Relaxed crystal structures

MgZn3Sb8O16 (C222), relaxed in r2SCAN+rVV10:
{"group": "C222", "cell": {"a": 12.007, "b": 11.941, "c": 5.923}, "sites": [["Mg", "2a", 0, 0, 0], ["Zn", "2b", 0, 0.5, 0], ["Zn", "2c", 0.5, 0, 0.5], ["Zn", "2d", 0, 0, 0.5], ["Sb", "8l", 0.9194, 0.7443, 0.7509], ["Sb", "8l", 0.2434, 0.9191, 0.7499], ["O", "8l", 0.1176, 0.0214, 0.752], ["O", "8l", 0.0229, 0.6187, 0.7506], ["O", "4g", 0, 0.1769, 0], ["O", "4h", 0, 0.1789, 0.5], ["O", "4e", 0.3207, 0, 0], ["O", "4f", 0.3208, 0, 0.5]]}

Zn4Sb7AsO16 (Pm), relaxed in r2SCAN+rVV10:
{"group": "Pm", "cell": {"a": 8.66, "b": 5.889, "c": 8.233, "beta": 90.09}, "sites": [["Zn", "2c", 0, 0.2474, 0.5], ["Zn", "2c", 0.4982, 0.2493, 0.0018], ["As", "1a", 0.1953, 0, 0.17], ["Sb", "1a", 0.8238, 0, 0.8526], ["Sb", "1a", 0.3214, 0, 0.6536], ["Sb", "1a", 0.6767, 0, 0.3527], ["Sb", "1b", 0.8259, 0.5, 0.1728], ["Sb", "1b", 0.1719, 0.5, 0.8268], ["Sb", "1b", 0.6725, 0.5, 0.6758], ["Sb", "1b", 0.3298, 0.5, 0.3288], ["O", "1a", 0.0974, 0, 0.6449], ["O", "1a", 0.8993, 0, 0.3628], ["O", "1a", 0.3962, 0, 0.1496], ["O", "1a", 0.5989, 0, 0.8646], ["O", "1b", 0.3588, 0.5, 0.0938], ["O", "1b", 0.6421, 0.5, 0.9111], ["O", "1b", 0.1437, 0.5, 0.5887], ["O", "1b", 0.8607, 0.5, 0.4082], ["O", "2c", 0.6699, 0.2507, 0.1895], ["O", "2c", 0.328, 0.2516, 0.8152], ["O", "2c", 0.8272, 0.25, 0.6892], ["O", "2c", 0.1805, 0.2358, 0.3146]]}

BiZn4Sb7O16 (Pm), relaxed in r2SCAN+rVV10:
{"group": "Pm", "cell": {"a": 8.549, "b": 5.956, "c": 8.386, "beta": 90.06}, "sites": [["Zn", "2c", 0, 0.2498, 0.5], ["Zn", "2c", 0.499, 0.2491, -0.0011], ["Sb", "1a", 0.1761, 0, 0.1611], ["Sb", "1a", 0.8238, 0, 0.8404], ["Sb", "1a", 0.3188, 0, 0.658], ["Sb", "1a", 0.674, 0, 0.3428], ["Sb", "1b", 0.8311, 0.5, 0.1773], ["Sb", "1b", 0.169, 0.5, 0.8279], ["Sb", "1b", 0.6675, 0.5, 0.6758], ["Bi", "1b", 0.3432, 0.5, 0.332], ["O", "1a", 0.0919, 0, 0.6446], ["O", "1a", 0.8999, 0, 0.3594], ["O", "1a", 0.4039, 0, 0.1438], ["O", "1a", 0.5968, 0, 0.8605], ["O", "1b", 0.3577, 0.5, 0.0849], ["O", "1b", 0.6429, 0.5, 0.9066], ["O", "1b", 0.1436, 0.5, 0.595], ["O", "1b", 0.8583, 0.5, 0.4084], ["O", "2c", 0.6718, 0.2543, 0.1867], ["O", "2c", 0.3238, 0.2491, 0.8164], ["O", "2c", 0.822, 0.2496, 0.6813], ["O", "2c", 0.1745, 0.2424, 0.3227]]}

ZnSb2O4 (P21/c), relaxed in r2SCAN+rVV10:
{"group": "P2_1/c", "cell": {"a": 5.463, "b": 4.201, "c": 18.801, "beta": 82.89}, "sites": [["Zn", "4e", 0.2506, 0.0322, 0.251], ["Sb", "4e", -0.0533, 0.7824, 0.4064], ["Sb", "4e", 0.4202, 0.2816, 0.4073], ["O", "4e", -0.0315, 0.7895, 0.3031], ["O", "4e", 0.4856, 0.2758, 0.3037], ["O", "4e", 0.0529, 0.2825, 0.4086], ["O", "4e", 0.3111, 0.7854, 0.4078]]}

CdSb2O4 (P21/m), relaxed in r2SCAN+rVV10:
{"group": "P2_1/m", "cell": {"a": 5.836, "b": 4.068, "c": 9.379, "beta": 90.57}, "sites": [["Cd", "2e", 0.2475, 0.25, 0.0084], ["Sb", "2e", 0.583, 0.25, 0.3105], ["Sb", "2e", 0.8784, 0.25, 0.6791], ["O", "2e", 0.2344, 0.25, 0.3075], ["O", "2e", 0.5292, 0.25, 0.6818], ["O", "2e", 0.6009, 0.25, 0.1054], ["O", "2e", 0.9234, 0.25, 0.8834]]}

CdZn3Sb8O16 (C2), relaxed in r2SCAN+rVV10:
{"group": "C2", "cell": {"a": 19.081, "b": 4.191, "c": 11.141, "beta": 99.8}, "sites": [["Cd", "2a", 0, 0, 0], ["Zn", "2b", 0, 0.029, 0.5], ["Zn", "4c", 0.0007, 0.5332, 0.2607], ["Sb", "4c", 0.156, 0.2862, 0.43], ["Sb", "4c", 0.1559, 0.3012, 0.9301], ["Sb", "4c", 0.1572, 0.7899, 0.6634], ["Sb", "4c", 0.1608, 0.7877, 0.1667], ["O", "4c", 0.0534, 0.2834, 0.3959], ["O", "4c", 0.0543, 0.3037, 0.8782], ["O", "4c", 0.0544, 0.7921, 0.6397], ["O", "4c", 0.0597, 0.787, 0.1671], ["O", "4c", 0.1511, 0.799, 0.9836], ["O", "4c", 0.1561, 0.2932, 0.1097], ["O", "4c", 0.1601, 0.2869, 0.6104], ["O", "4c", 0.1607, 0.7896, 0.4844]]}

CdZn3Sb8O16 (P2), relaxed in r2SCAN+rVV10:
{"group": "P2", "cell": {"a": 11.122, "b": 4.198, "c": 9.334, "beta": 89.99}, "sites": [["Cd", "1a", 0, -0.0017, 0], ["Zn", "1c", 0.5, 0.0284, 0], ["Zn", "2e", 0.2613, 0.5315, 0.002], ["Sb", "2e", 0.3834, 0.2859, 0.3157], ["Sb", "2e", 0.8826, 0.3006, 0.3132], ["Sb", "2e", 0.6179, 0.7895, 0.3171], ["Sb", "2e", 0.1193, 0.7872, 0.3233], ["O", "2e", 0.3817, 0.2846, 0.1087], ["O", "2e", 0.8628, 0.3047, 0.108], ["O", "2e", 0.6232, 0.7911, 0.1098], ["O", "2e", 0.1504, 0.7872, 0.1202], ["O", "2e", 0.9392, 0.8001, 0.3038], ["O", "2e", 0.063, 0.2943, 0.316], ["O", "2e", 0.5632, 0.2876, 0.3284], ["O", "2e", 0.4378, 0.7904, 0.3262]]}

CdZn3Sb8O16 (P1), relaxed in r2SCAN+rVV10:
{"group": "P1", "cell": {"a": 11.126, "b": 4.199, "c": 9.946, "alpha": 77.82, "beta": 74.36, "gamma": 90.28}, "sites": [["Cd", "1a", 0.9978, -0.0315, 0.0125], ["Zn", "1a", 0.26, 0.4913, -0.0008], ["Zn", "1a", 0.4993, 0, -0.0014], ["Zn", "1a", 0.7389, 0.5, 0.0041], ["Sb", "1a", 0.038, 0.1027, 0.3249], ["Sb", "1a", 0.799, 0.5845, 0.3295], ["Sb", "1a", 0.3046, 0.5962, 0.3135], ["Sb", "1a", 0.5389, 0.0934, 0.3144], ["Sb", "1a", 0.2173, 0.8991, 0.6806], ["Sb", "1a", 0.9441, 0.4296, 0.6932], ["Sb", "1a", 0.4515, 0.4079, 0.6804], ["Sb", "1a", 0.7116, 0.921, 0.6856], ["O", "1a", 0.1138, 0.2004, 0.1205], ["O", "1a", 0.8181, 0.692, 0.1261], ["O", "1a", 0.3512, 0.7008, 0.1064], ["O", "1a", 0.5924, 0.1965, 0.1076], ["O", "1a", 0.8584, 0.0941, 0.3207], ["O", "1a", 0.9833, 0.6039, 0.3142], ["O", "1a", 0.4818, 0.5925, 0.3247], ["O", "1a", 0.3565, 0.0883, 0.3244], ["O", "1a", 0.1638, 0.7787, 0.8875], ["O", "1a", 0.8968, 0.3411, 0.8996], ["O", "1a", 0.408, 0.3063, 0.8878], ["O", "1a", 0.647, 0.8083, 0.8919], ["O", "1a", 0.3996, 0.908, 0.6704], ["O", "1a", 0.7675, 0.4297, 0.6813], ["O", "1a", 0.2741, 0.408, 0.6707], ["O", "1a", 0.8917, 0.9279, 0.6858]]}

CdZnSb4O8 (P2), relaxed in r2SCAN+rVV10:
{"group": "P2", "cell": {"a": 5.639, "b": 4.146, "c": 9.366, "beta": 89.28}, "sites": [["Cd", "1a", 0, -0.07, 0], ["Zn", "1c", 0.5, 0.5349, 0], ["Sb", "2e", 0.2443, 0.8466, 0.3293], ["Sb", "2e", 0.7766, 0.3547, 0.2979], ["O", "2e", 0.3242, 0.8425, 0.1288], ["O", "2e", 0.7815, 0.3659, 0.0916], ["O", "2e", 0.8904, 0.8579, 0.2908], ["O", "2e", 0.1282, 0.3536, 0.3272]]}

CaZn3Sb8O16 (P2), relaxed in r2SCAN+rVV10:
{"group": "P2", "cell": {"a": 11.164, "b": 4.166, "c": 9.312, "beta": 89.47}, "sites": [["Ca", "1a", 0, 0.8674, 0], ["Zn", "1c", 0.5, 0.0011, 0], ["Zn", "2e", 0.2638, 0.5186, 0.0121], ["Sb", "2e", 0.3836, 0.2847, 0.3152], ["Sb", "2e", 0.8831, 0.3207, 0.2888], ["Sb", "2e", 0.6187, 0.7883, 0.3198], ["Sb", "2e", 0.1173, 0.8088, 0.3361], ["O", "2e", 0.3905, 0.2865, 0.1083], ["O", "2e", 0.8807, 0.3392, 0.0811], ["O", "2e", 0.629, 0.7915, 0.1113], ["O", "2e", 0.1733, 0.8066, 0.1419], ["O", "2e", 0.9424, 0.8251, 0.2711], ["O", "2e", 0.0598, 0.3193, 0.3237], ["O", "2e", 0.5626, 0.2889, 0.3335], ["O", "2e", 0.4386, 0.791, 0.3259]]}

CdZn3Sb8O16 (P222), relaxed in r2SCAN:
{"group": "P222", "cell": {"a": 4.217, "b": 9.548, "c": 11.215}, "sites": [["Cd", "1a", 0, 0, 0], ["Zn", "1d", 0, 0, 0.5], ["Zn", "2r", 0.5, 0, 0.2609], ["Sb", "4u", 0.2481, 0.309, 0.3843], ["Sb", "4u", 0.2577, 0.3122, 0.883], ["O", "4u", 0.2464, 0.1064, 0.3788], ["O", "4u", 0.2471, 0.3039, 0.0618], ["O", "4u", 0.2485, 0.3183, 0.5625], ["O", "4u", 0.2596, 0.1125, 0.8565]]}

Zn3ZrSb8O17 (P1), relaxed in r2SCAN+rVV10:
{"group": "P1", "cell": {"a": 8.505, "b": 8.499, "c": 6.036, "alpha": 90.59, "beta": 88.28, "gamma": 91.43}, "sites": [["Zr", "1a", 0.0187, 0.5098, 0.7303], ["Zn", "1a", -0.0007, 0.5072, 0.2375], ["Zn", "1a", 0.5057, -0.001, 0.2631], ["Zn", "1a", 0.4974, 0.0056, 0.7696], ["Sb", "1a", 0.1652, 0.1383, 0.0095], ["Sb", "1a", 0.8278, 0.8447, -0.0035], ["Sb", "1a", 0.3474, 0.677, 0.0139], ["Sb", "1a", 0.6659, 0.3358, 0.015], ["Sb", "1a", 0.8327, 0.1629, 0.5093], ["Sb", "1a", 0.1698, 0.8752, 0.5003], ["Sb", "1a", 0.6627, 0.6899, 0.5005], ["Sb", "1a", 0.3431, 0.3228, 0.4533], ["O", "1a", 0.1115, 0.6388, 0.99], ["O", "1a", 0.8935, 0.38, 0.9842], ["O", "1a", 0.3969, 0.131, 0.0313], ["O", "1a", 0.5998, 0.8624, 0.0114], ["O", "1a", 0.3623, 0.0974, 0.5129], ["O", "1a", 0.6543, 0.9185, 0.5128], ["O", "1a", 0.1067, 0.6386, 0.4745], ["O", "1a", 0.8692, 0.3969, 0.4991], ["O", "1a", 0.693, 0.1725, 0.2467], ["O", "1a", 0.667, 0.1912, 0.7537], ["O", "1a", 0.3476, 0.8117, 0.2901], ["O", "1a", 0.3438, 0.8207, 0.7654], ["O", "1a", 0.8172, 0.6854, 0.2417], ["O", "1a", 0.8185, 0.6774, 0.7491], ["O", "1a", 0.1633, 0.3114, 0.2463], ["O", "1a", 0.2043, 0.3665, 0.7091], ["O", "1a", 0.089, -0.0254, 0.2182]]}

BiZn4Sb7O16 (P1), relaxed in r2SCAN+rVV10:
{"group": "P1", "cell": {"a": 5.452, "b": 8.466, "c": 9.245, "alpha": 89.88, "beta": 91.3, "gamma": 90.03}, "sites": [["Zn", "1a", 0, 0, 0], ["Zn", "1a", -0.0027, 0.4988, -0.0017], ["Zn", "1a", 0.4977, 0.2426, -0.0031], ["Zn", "1a", 0.4951, 0.7437, -0.0008], ["Bi", "1a", 0.2446, 0.1227, 0.3289], ["Sb", "1a", 0.2268, 0.623, 0.3206], ["Sb", "1a", 0.7521, 0.3744, 0.31], ["Sb", "1a", 0.7519, 0.8732, 0.3103], ["Sb", "1a", 0.7538, 0.1224, 0.6784], ["Sb", "1a", 0.7507, 0.6226, 0.6798], ["Sb", "1a", 0.2277, 0.3749, 0.6834], ["Sb", "1a", 0.2277, 0.8714, 0.6836], ["O", "1a", 0.2603, 0.1181, 0.1069], ["O", "1a", 0.2509, 0.6208, 0.1108], ["O", "1a", 0.7479, 0.3725, 0.1012], ["O", "1a", 0.7489, 0.8721, 0.1014], ["O", "1a", 0.852, 0.12, 0.3194], ["O", "1a", 0.8574, 0.6203, 0.3167], ["O", "1a", 0.1146, 0.3771, 0.3327], ["O", "1a", 0.1141, 0.867, 0.3342], ["O", "1a", 0.7434, 0.1206, 0.8874], ["O", "1a", 0.7369, 0.6195, 0.8888], ["O", "1a", 0.2463, 0.3734, 0.8924], ["O", "1a", 0.2462, 0.8727, 0.8925], ["O", "1a", 0.12, 0.1215, 0.6697], ["O", "1a", 0.1176, 0.6216, 0.6774], ["O", "1a", 0.8615, 0.3733, 0.6724], ["O", "1a", 0.8616, 0.873, 0.6729]]}

BiZn4Sb7O16 (P1), relaxed in r2SCAN+rVV10:
{"group": "P1", "cell": {"a": 8.368, "b": 6.117, "c": 8.788, "alpha": 89.92, "beta": 91.63, "gamma": 92.42}, "sites": [["Bi", "1a", 0.0213, 0.2683, 0.5003], ["Zn", "1a", -0.0055, 0.7599, 0.5074], ["Zn", "1a", 0.5066, 0.2444, -0.0019], ["Zn", "1a", 0.5004, 0.7415, 0], ["Zn", "1a", 0.2822, 0.5138, 0.2576], ["Sb", "1a", 0.196, 0.0024, 0.1867], ["Sb", "1a", 0.824, -0.0042, 0.8349], ["Sb", "1a", 0.3328, -0.0244, 0.6818], ["Sb", "1a", 0.654, 0, 0.3214], ["Sb", "1a", 0.8291, 0.5227, 0.1826], ["Sb", "1a", 0.1787, 0.481, 0.8584], ["Sb", "1a", 0.6549, 0.4946, 0.6855], ["O", "1a", 0.0971, 0.9942, 0.6511], ["O", "1a", 0.8895, 0.9827, 0.3558], ["O", "1a", 0.4233, -0.0091, 0.1417], ["O", "1a", 0.5948, -0.0042, 0.8661], ["O", "1a", 0.3525, 0.4764, 0.0597], ["O", "1a", 0.6461, 0.5042, 0.9057], ["O", "1a", 0.1412, 0.5408, 0.6327], ["O", "1a", 0.8406, 0.527, 0.4057], ["O", "1a", 0.6855, 0.2535, 0.1748], ["O", "1a", 0.6629, 0.7423, 0.1785], ["O", "1a", 0.3357, 0.2501, 0.8064], ["O", "1a", 0.3051, 0.7681, 0.8533], ["O", "1a", 0.8126, 0.2508, 0.6883], ["O", "1a", 0.8072, 0.7569, 0.6788], ["O", "1a", 0.2406, 0.2313, 0.3445], ["O", "1a", 0.1903, 0.7617, 0.337]]}
